Relaxed surfaces of Zr5Zn4 (I4/mmm)

Miller indices refer to the conventional cell with roughly a = 3.3 Å, c = 31.1 Å. A slab's termination, or an adsorbate's site, needn't be the most stable one. Unless it was free, the lattice is the bulk crystal's, which may come from another functional.

A (001) slab (4 Zn and 5 Zr atoms), relaxed in r2SCAN with the first 3 atoms held:
9
Lattice="3.3183 0 0 0 3.3183 0 0 0 28.8215" pbc="T T F"
Zr 1.659 1.659 12.505
Zn 0 0 14.171
Zr 1.659 1.659 15.852
Zn 0 0 7.464
Zr 1.659 1.659 9.074
Zn 0 0 10.804
Zn 0 0 17.508
Zr 1.659 1.659 19.206
Zr 0 0 21.184

A (001) slab (4 Zn and 5 Zr atoms), relaxed in r2SCAN with the first 3 atoms held:
9
Lattice="3.3183 0 0 0 3.3183 0 0 0 28.8948" pbc="T T F"
Zn 1.659 1.659 12.505
Zr 0 0 14.244
Zr 1.659 1.659 16.316
Zr 0 0 7.578
Zn 1.659 1.659 9.139
Zr 0 0 10.86
Zn 0 0 18.105
Zr 1.659 1.659 19.848
Zn 0 0 21.449

A (101) slab (16 Zn and 20 Zr atoms), relaxed in r2SCAN:
36
Lattice="3.3183 0 0 -1.6592 15.649 0 0 0 27.8452" pbc="T T F"
Zn 1.659 1.632 7.45
Zn 1.659 4.865 7.85
Zr 1.659 8.606 8.364
Zr 1.659 11.89 8.731
Zr 1.659 15.419 8.958
Zr 0 3.015 9.218
Zr 0 6.385 9.635
Zn 0 10.111 10.15
Zn 0 13.488 10.328
Zn 1.659 1.192 10.778
Zn 1.659 4.458 11.139
Zr 1.659 8.225 11.604
Zr 1.659 11.663 11.942
Zr 1.659 14.95 12.241
Zr 0 2.621 12.634
Zr 0 5.986 13.012
Zn 0 9.811 13.358
Zn 0 13.153 13.756
Zn 1.659 0.737 14.089
Zn 1.659 4.079 14.487
Zr 1.659 7.904 14.833
Zr 1.659 11.269 15.211
Zr 1.659 14.589 15.604
Zr 0 2.227 15.903
Zr 0 5.665 16.242
Zn 0 9.432 16.707
Zn 0 12.698 17.067
Zn 1.659 0.402 17.518
Zn 1.659 3.779 17.695
Zr 1.659 7.505 18.21
Zr 1.659 10.875 18.627
Zr 1.659 14.12 18.887
Zr 0 1.999 19.114
Zr 0 5.284 19.481
Zn 0 9.025 19.995
Zn 0 12.258 20.395

A (110) slab (20 Zn and 25 Zr atoms), relaxed in r2SCAN:
45
Lattice="4.6928 0 0 -2.3464 15.5608 0 0 0 24.3856" pbc="T T F"
Zn 2.346 4.988 7.375
Zn 0 10.573 7.375
Zr 0 0 7.515
Zn 2.346 1.673 7.46
Zn 0 13.888 7.46
Zr 0 3.336 7.553
Zr 2.346 12.225 7.553
Zr 0 6.62 7.679
Zr 2.346 8.941 7.679
Zr 2.346 0 9.824
Zn 0 1.662 9.848
Zr 2.346 3.351 9.836
Zr 2.346 6.731 9.796
Zr 0 8.83 9.796
Zr 0 12.21 9.836
Zn 2.346 13.899 9.848
Zn 0 4.991 9.927
Zn 2.346 10.569 9.927
Zr 0 0 12.193
Zn 2.346 1.653 12.193
Zr 0 3.316 12.193
Zn 2.346 5.032 12.193
Zr 0 6.766 12.193
Zr 2.346 8.795 12.193
Zn 0 10.528 12.193
Zr 2.346 12.244 12.193
Zn 0 13.908 12.193
Zn 0 1.662 14.537
Zr 2.346 3.351 14.55
Zn 0 4.991 14.459
Zn 2.346 10.569 14.459
Zr 0 12.21 14.55
Zn 2.346 13.899 14.537
Zr 2.346 0 14.562
Zr 2.346 6.731 14.59
Zr 0 8.83 14.59
Zr 0 6.62 16.707
Zr 2.346 8.941 16.707
Zr 0 3.336 16.833
Zr 2.346 12.225 16.833
Zr 0 0 16.871
Zn 2.346 1.673 16.926
Zn 0 13.888 16.926
Zn 2.346 4.988 17.011
Zn 0 10.573 17.011

A (109) slab (20 Zn and 25 Zr atoms), relaxed in r2SCAN:
45
Lattice="3.3183 0 0 -1.6592 21.5666 0 0 0 24.8287" pbc="T T F"
Zn 1.659 2.372 7.51
Zn 0 19.235 7.53
Zr 0 0.02 7.582
Zr 0 4.904 7.637
Zr 1.659 16.931 7.575
Zn 0 9.975 7.672
Zr 1.659 12.301 7.714
Zn 0 14.625 7.726
Zr 1.659 7.547 7.836
Zn 1.659 0.216 9.902
Zr 0 2.633 9.904
Zn 0 17.027 9.902
Zr 1.659 19.395 9.915
Zr 1.659 9.939 10.046
Zn 0 12.298 10.051
Zr 1.659 14.67 10.066
Zr 1.659 5.253 10.219
Zn 0 7.611 10.189
Zn 0 19.433 12.231
Zr 0 0.271 12.309
Zr 1.659 17.079 12.298
Zn 0 10.028 12.39
Zr 1.659 12.376 12.414
Zn 0 14.724 12.439
Zr 1.659 2.915 12.52
Zr 1.659 7.674 12.531
Zn 0 5.32 12.598
Zn 0 17.142 14.64
Zr 1.659 19.5 14.609
Zr 1.659 10.083 14.763
Zn 0 12.454 14.778
Zr 1.659 14.814 14.782
Zr 1.659 0.553 14.925
Zn 0 2.97 14.926
Zr 1.659 5.357 14.913
Zn 0 7.726 14.927
Zr 1.659 17.206 16.993
Zn 0 10.127 17.103
Zr 1.659 12.452 17.115
Zr 1.659 3.166 17.247
Zn 0 14.777 17.156
Zr 0 19.849 17.191
Zn 0 0.814 17.319
Zn 0 5.517 17.298
Zr 1.659 7.822 17.253

A (100) slab (28 Zn and 35 Zr atoms), relaxed in r2SCAN:
63
Lattice="3.3183 0 0 0 31.1216 0 0 0 24.955" pbc="T T F"
Zn 0 10.595 7.395
Zn 0 13.967 7.354
Zn 0 17.155 7.354
Zn 0 20.527 7.395
Zr 0 6.798 7.6
Zr 0 24.323 7.6
Zr 0 0 7.716
Zr 0 3.442 7.706
Zr 0 27.68 7.706
Zr 1.659 8.916 9.03
Zr 1.659 12.302 8.956
Zr 1.659 15.561 9.007
Zr 1.659 18.819 8.956
Zr 1.659 22.206 9.03
Zn 1.659 1.727 9.218
Zn 1.659 5.148 9.231
Zn 1.659 25.973 9.231
Zn 1.659 29.395 9.218
Zn 0 10.672 10.719
Zn 0 13.909 10.743
Zn 0 17.213 10.743
Zn 0 20.449 10.719
Zr 0 6.929 10.848
Zr 0 24.193 10.848
Zr 0 0 10.871
Zr 0 3.446 10.882
Zr 0 27.676 10.882
Zn 1.659 1.713 12.477
Zn 1.659 5.181 12.477
Zr 1.659 9.014 12.477
Zr 1.659 12.289 12.477
Zr 1.659 15.561 12.477
Zr 1.659 18.832 12.477
Zr 1.659 22.108 12.477
Zn 1.659 25.941 12.477
Zn 1.659 29.409 12.477
Zr 0 0 14.084
Zr 0 3.446 14.073
Zr 0 6.929 14.107
Zr 0 24.193 14.107
Zr 0 27.676 14.073
Zn 0 10.672 14.236
Zn 0 13.909 14.212
Zn 0 17.213 14.212
Zn 0 20.449 14.236
Zn 1.659 1.727 15.737
Zn 1.659 5.148 15.724
Zn 1.659 25.973 15.724
Zn 1.659 29.395 15.737
Zr 1.659 8.916 15.925
Zr 1.659 15.561 15.948
Zr 1.659 22.206 15.925
Zr 1.659 12.302 15.999
Zr 1.659 18.819 15.999
Zr 0 0 17.239
Zr 0 3.442 17.249
Zr 0 27.68 17.249
Zr 0 6.798 17.355
Zr 0 24.323 17.355
Zn 0 10.595 17.56
Zn 0 13.967 17.601
Zn 0 17.155 17.601
Zn 0 20.527 17.56

A (105) slab (16 Zn and 20 Zr atoms), relaxed in r2SCAN:
36
Lattice="3.3183 0 0 -1.6592 17.634 0 0 0 26.9332" pbc="T T F"
Zr 1.659 6.917 7.773
Zn 0 4.692 8.12
Zn 0 12.147 8.232
Zr 1.659 2.407 8.94
Zr 1.659 9.905 9.07
Zr 1.659 17.509 9.502
Zn 0 7.625 9.863
Zn 0 14.992 9.865
Zr 1.659 5.287 10.447
Zr 1.659 12.774 10.395
Zn 0 3.05 11.175
Zn 0 10.552 11.279
Zr 1.659 0.828 11.944
Zr 1.659 8.292 12.05
Zr 1.659 15.815 12.195
Zn 0 6.02 12.635
Zn 0 13.414 12.662
Zr 1.659 3.766 13.409
Zr 1.659 11.208 13.525
Zn 0 1.56 14.271
Zn 0 8.954 14.299
Zr 0 16.793 14.738
Zr 1.659 6.682 14.884
Zr 1.659 14.146 14.99
Zn 0 4.422 15.654
Zn 0 11.924 15.758
Zr 1.659 2.2 16.538
Zr 1.659 9.687 16.486
Zn 0 7.349 17.071
Zn 1.659 17.617 17.068
Zr 0 15.099 17.432
Zr 1.659 5.069 17.863
Zr 1.659 12.567 17.994
Zn 0 2.827 18.701
Zn 0 10.282 18.813
Zr 1.659 8.057 19.16

A (107) slab (16 Zn and 20 Zr atoms), relaxed in r2SCAN with the first 14 atoms held:
36
Lattice="3.3183 0 0 -1.6592 19.4172 0 0 0 25.3127" pbc="T T F"
Zr 0 15.566 10.786
Zr 1.659 12.913 10.877
Zn 0 10.527 11.166
Zr 1.659 8.205 11.503
Zn 0 5.866 11.828
Zr 1.659 3.539 12.161
Zn 0 1.211 12.494
Zr 0 18.289 12.819
Zn 1.659 15.968 13.156
Zr 0 13.581 13.445
Zr 1.659 10.929 13.536
Zn 0 8.542 13.825
Zr 1.659 6.221 14.163
Zn 0 3.881 14.487
Zr 1.659 2.713 7.747
Zn 0 0.473 7.779
Zr 0 17.543 8.172
Zr 1.659 14.894 8.281
Zn 0 12.437 8.52
Zr 1.659 10.135 8.854
Zn 0 7.847 9.154
Zr 1.659 5.59 9.451
Zn 0 3.239 9.895
Zr 1.659 0.807 10.178
Zn 1.659 17.903 10.501
Zr 1.659 1.557 14.802
Zn 1.659 18.602 15.078
Zr 0 16.245 15.541
Zn 1.659 13.991 15.878
Zr 1.659 8.86 16.142
Zr 0 11.505 16.053
Zn 0 6.488 16.52
Zr 1.659 4.191 16.79
Zn 0 1.874 17.178
Zr 0 18.949 17.311
Zn 1.659 16.578 17.765

A (103) slab (16 Zn and 20 Zr atoms), relaxed in r2SCAN with the first 15 atoms held:
36
Lattice="3.3183 0 0 -1.6592 16.3375 0 0 0 27.5891" pbc="T T F"
Zn 1.659 1.229 11.625
Zn 0 7.021 11.736
Zr 1.659 12.294 11.68
Zr 1.659 15.481 12.7
Zr 1.659 4.859 12.786
Zn 0 10.201 12.753
Zr 0 2.38 13.735
Zr 1.659 8.095 13.821
Zn 0 13.375 13.768
Zn 1.659 0.218 14.785
Zr 1.659 11.283 14.841
Zn 0 6.01 14.896
Zr 1.659 3.848 15.946
Zn 0 9.19 15.913
Zr 1.659 14.47 15.86
Zr 1.659 10.192 7.715
Zn 1.659 2.45 8.506
Zn 0 8.079 8.512
Zr 1.659 13.314 8.583
Zr 0 0.236 9.538
Zr 1.659 5.884 9.597
Zn 0 11.252 9.651
Zr 0 3.441 10.545
Zn 0 14.427 10.551
Zr 1.659 9.086 10.682
Zr 0 1.33 16.824
Zn 0 12.348 16.932
Zr 1.659 7.121 17.05
Zn 0 15.52 17.912
Zn 0 5.08 18.122
Zr 1.659 10.243 18.079
Zr 1.659 2.715 19.011
Zr 1.659 13.422 18.998
Zn 0 8.201 19.107
Zr 0 0.284 19.873
Zn 0 11.254 20.075

A (219) slab (32 Zn and 40 Zr atoms), relaxed in r2SCAN:
72
Lattice="7.42 0 0 -2.226 16.9332 0 0 0 24.6894" pbc="T T F"
Zn -0.079 12.536 7.634
Zn 4.368 16.237 7.628
Zn 3.607 3.011 7.711
Zn 0.583 6.683 7.751
Zr 5.137 10.663 7.756
Zr 2.138 14.392 7.877
Zr 1.407 1.108 7.963
Zr 5.839 4.766 8.03
Zr 2.896 8.477 8.134
Zn 3.82 0.024 8.537
Zn 4.559 13.271 8.473
Zn 5.349 7.399 8.597
Zn 0.849 3.69 8.656
Zr 2.309 11.344 8.764
Zr -0.738 15.039 8.848
Zr 5.917 1.763 8.947
Zr 2.938 5.533 9.012
Zr 0.01 9.155 9.095
Zr 3.007 2.405 10.332
Zr -0.794 11.887 10.253
Zr 3.776 15.586 10.276
Zr 0.027 6.041 10.396
Zn 1.416 13.677 10.438
Zn 0.68 0.506 10.516
Zr 4.545 9.647 10.521
Zn 5.139 4.173 10.578
Zn 2.15 7.807 10.747
Zr 0.858 16.304 11.306
Zr 3.817 12.522 11.422
Zr 0.089 3.038 11.472
Zr 4.554 6.693 11.53
Zr 1.555 10.408 11.58
Zn -1.285 14.48 11.574
Zn 5.336 1.171 11.658
Zn 2.36 4.881 11.743
Zn -0.545 8.493 11.842
Zn 2.771 14.878 12.848
Zn 2.092 1.557 12.946
Zn 6.535 5.267 13.031
Zn 3.511 8.891 13.116
Zr 0.671 12.963 13.11
Zr 4.363 3.4 13.218
Zr 5.092 16.678 13.159
Zr 5.829 10.849 13.268
Zr 1.368 7.067 13.384
Zn 0.076 15.564 13.942
Zn 6.733 2.265 14.111
Zn 3.772 5.931 14.173
Zr 5.101 13.724 14.168
Zr 4.425 0.396 14.294
Zn 0.81 9.694 14.252
Zr 1.445 4.033 14.358
Zr 5.87 7.785 14.413
Zr 3.02 11.484 14.436
Zr 2.216 14.216 15.595
Zr 1.514 0.904 15.677
Zr 5.955 4.675 15.742
Zr 2.964 8.332 15.842
Zr -0.083 12.027 15.925
Zn 3.603 2.748 16.033
Zn 4.297 15.972 16.092
Zn 0.632 6.414 16.152
Zn 5.087 10.1 16.217
Zr -0.67 14.894 16.556
Zr 6.033 1.672 16.66
Zr 3.045 5.33 16.727
Zr 0.088 8.979 16.812
Zr 4.509 12.708 16.934
Zn 1.643 16.687 16.938
Zn 0.845 3.427 16.979
Zn 5.278 7.134 17.061
Zn 2.305 10.835 17.056

A (1 1 18) slab (32 Zn and 40 Zr atoms), relaxed in r2SCAN:
72
Lattice="4.6928 0 0 0 26.2316 0 0 0 25.0361" pbc="T T F"
Zr 0 3.978 7.645
Zn 0 1.038 7.664
Zn 0 21.53 7.657
Zn 0 15.719 7.775
Zr 0 24.413 7.818
Zn 0 9.928 7.895
Zr 0 18.6 7.99
Zr 0 12.812 8.126
Zr 0 6.967 8.216
Zn 2.346 19.816 8.65
Zn 2.346 25.554 8.677
Zn 2.346 14.017 8.781
Zr 2.346 2.183 8.893
Zn 2.346 8.252 8.86
Zr 2.346 22.611 8.938
Zr 2.346 16.787 9.022
Zr 2.346 11.011 9.148
Zr 2.346 5.22 9.237
Zr 0 0.26 10.339
Zr 0 20.712 10.307
Zr 0 14.931 10.447
Zn 0 23.546 10.417
Zr 0 9.128 10.539
Zr 0 3.412 10.626
Zn 0 17.724 10.572
Zn 0 11.941 10.71
Zn 0 6.201 10.849
Zr 2.346 18.876 11.515
Zr 2.346 13.115 11.641
Zr 2.346 24.637 11.648
Zn 2.346 21.757 11.665
Zr 2.346 7.328 11.755
Zn 2.346 16.025 11.79
Zr 2.346 1.532 11.918
Zn 2.346 10.253 11.898
Zn 2.346 4.477 12.05
Zn 0 19.652 12.986
Zn 0 13.875 13.138
Zr 0 22.597 13.118
Zn 0 8.104 13.246
Zr 0 16.801 13.281
Zn 0 2.372 13.371
Zr 0 11.013 13.395
Zr 0 25.723 13.388
Zr 0 5.253 13.521
Zn 2.346 17.928 14.187
Zn 2.346 12.188 14.326
Zr 2.346 20.717 14.41
Zn 2.346 6.404 14.464
Zr 2.346 15.001 14.497
Zn 2.346 0.583 14.619
Zr 2.346 9.197 14.589
Zr 2.346 3.417 14.729
Zr 2.346 23.869 14.697
Zr 0 18.909 15.799
Zr 0 13.118 15.888
Zr 0 7.341 16.014
Zr 0 1.518 16.098
Zr 0 21.945 16.143
Zn 0 15.877 16.176
Zn 0 10.111 16.255
Zn 0 4.313 16.386
Zn 0 24.806 16.359
Zr 2.346 17.161 16.82
Zr 2.346 11.317 16.91
Zr 2.346 5.528 17.046
Zn 2.346 14.2 17.141
Zr 2.346 25.947 17.218
Zn 2.346 8.41 17.261
Zn 2.346 2.598 17.379
Zr 2.346 20.15 17.391
Zn 2.346 23.09 17.372

A (112) slab (40 Zn and 50 Zr atoms), relaxed in r2SCAN:
90
Lattice="9.3856 0 0 0 15.7367 0 0 0 26.6009" pbc="T T F"
Zn 7.017 1.781 7.848
Zr 0.001 0.189 7.89
Zn 2.355 1.796 7.876
Zr 9.37 3.346 8.087
Zn 2.336 4.97 8.076
Zn 7.034 5.045 8.09
Zr 4.693 3.472 8.215
Zr 0.017 6.517 8.598
Zr 4.665 6.565 8.642
Zr 7.096 8.77 8.941
Zn 4.716 10.421 9.005
Zn 9.363 10.538 8.968
Zr 2.296 8.841 9.077
Zr 2.351 12.112 9.395
Zr 7.03 12.129 9.412
Zn 9.383 13.606 9.353
Zn 4.687 13.715 9.512
Zn 4.681 1.218 9.785
Zr 2.359 15.375 9.803
Zr 7.013 15.39 9.789
Zn 9.375 1.4 10.268
Zr 2.366 2.942 10.39
Zr 7.003 2.954 10.363
Zn 9.374 4.553 10.652
Zn 4.691 4.669 10.735
Zr 2.313 6.273 10.74
Zr 7.062 6.296 10.756
Zr 4.704 8.346 11.068
Zr 9.368 8.37 11.089
Zn 7.022 10.059 11.374
Zn 2.353 10.113 11.535
Zr 0.017 11.724 11.637
Zr 4.671 11.732 11.64
Zn 2.357 13.42 11.947
Zn 7.018 13.432 11.947
Zr 4.696 15.087 12.044
Zr 9.376 14.991 12.056
Zn 2.288 0.875 12.437
Zn 7.092 0.92 12.404
Zr 4.681 2.546 12.555
Zr 0.007 2.662 12.753
Zn 2.401 4.334 12.922
Zn 6.984 4.297 12.898
Zr 4.704 6.023 13.221
Zr 9.375 5.982 13.16
Zr 2.335 7.964 13.38
Zr 7.049 8.006 13.441
Zn 0.055 9.691 13.703
Zn 4.638 9.653 13.679
Zr 7.032 11.325 13.847
Zr 2.358 11.442 14.046
Zn 4.751 13.112 14.164
Zn 9.332 13.068 14.197
Zr 7.049 14.734 14.545
Zr 2.344 14.637 14.557
Zn 0.021 0.555 14.654
Zn 4.682 0.568 14.653
Zr 2.369 2.256 14.961
Zr 7.022 2.264 14.964
Zn 4.686 3.874 15.066
Zn 0.017 3.928 15.227
Zr 2.335 5.641 15.533
Zr 7.057 5.617 15.512
Zr 9.362 7.692 15.845
Zr 4.726 7.714 15.86
Zn 2.348 9.318 15.866
Zn 7.051 9.434 15.949
Zr 0.036 11.033 16.238
Zr 4.673 11.045 16.211
Zn 7.05 12.587 16.333
Zn 2.358 12.769 16.816
Zr 0.027 14.334 16.811
Zr 4.681 14.349 16.798
Zn 2.352 0.272 17.089
Zn 7.042 0.381 17.248
Zr 0.009 1.859 17.189
Zr 4.688 1.876 17.206
Zr 4.744 5.146 17.524
Zn 7.062 3.449 17.633
Zn 2.324 3.566 17.596
Zr 9.329 5.217 17.66
Zr 2.375 7.423 17.959
Zr 7.023 7.47 18.002
Zr 2.346 10.516 18.385
Zn 0.005 8.943 18.511
Zn 4.703 9.018 18.525
Zr 7.055 10.641 18.514
Zn 4.684 12.192 18.725
Zr 7.039 13.799 18.711
Zn 0.022 12.207 18.753

A (102) slab (28 Zn and 35 Zr atoms), relaxed in r2SCAN with the first 26 atoms held:
63
Lattice="3.3183 0 0 0 31.8214 0 0 0 27.4041" pbc="T T F"
Zr 0 29.745 11.443
Zr 1.659 6.892 11.659
Zn 0 15.464 11.791
Zn 1.659 24.504 12.022
Zr 0 1.197 12.141
Zr 1.659 10.216 12.368
Zn 0 18.73 12.487
Zn 1.659 27.77 12.719
Zr 0 4.52 12.85
Zr 1.659 13.488 13.066
Zr 0 22.457 13.282
Zn 1.659 31.029 13.413
Zn 0 8.247 13.645
Zr 1.659 16.761 13.764
Zr 0 25.78 13.991
Zn 1.659 2.473 14.11
Zn 0 11.513 14.341
Zr 1.659 20.085 14.473
Zr 0 29.053 14.689
Zr 1.659 6.2 14.905
Zn 0 14.772 15.036
Zn 1.659 23.812 15.267
Zr 0 0.505 15.387
Zr 1.659 9.523 15.613
Zn 0 18.038 15.733
Zn 1.659 27.078 15.964
Zn 1.659 4.06 7.622
Zr 0 27.24 7.719
Zr 0 30.456 8.267
Zr 1.659 7.55 8.488
Zn 1.659 25.215 8.72
Zr 0 1.967 8.879
Zr 1.659 10.884 9.225
Zn 0 19.608 9.296
Zr 0 5.248 9.546
Zn 1.659 28.507 9.526
Zr 1.659 14.171 9.913
Zr 0 23.145 10.013
Zn 1.659 31.759 10.111
Zn 0 8.92 10.36
Zr 1.659 17.495 10.536
Zr 0 26.451 10.771
Zn 1.659 3.191 10.856
Zn 0 12.212 11.067
Zr 1.659 20.813 11.218
Zr 0 3.783 16.028
Zr 1.659 12.775 16.37
Zr 0 21.756 16.567
Zn 1.659 30.314 16.666
Zn 0 7.653 16.959
Zr 1.659 16.021 16.98
Zn 1.659 1.754 17.323
Zr 0 25.108 17.321
Zn 0 10.814 17.551
Zr 1.659 19.419 17.599
Zr 0 28.323 18.012
Zr 1.659 5.377 18.062
Zn 0 13.958 18.26
Zn 1.659 23.106 18.494
Zr 0 31.591 18.609
Zr 0 3.045 19.162
Zn 1.659 26.386 19.244
Zn 1.659 29.55 19.892
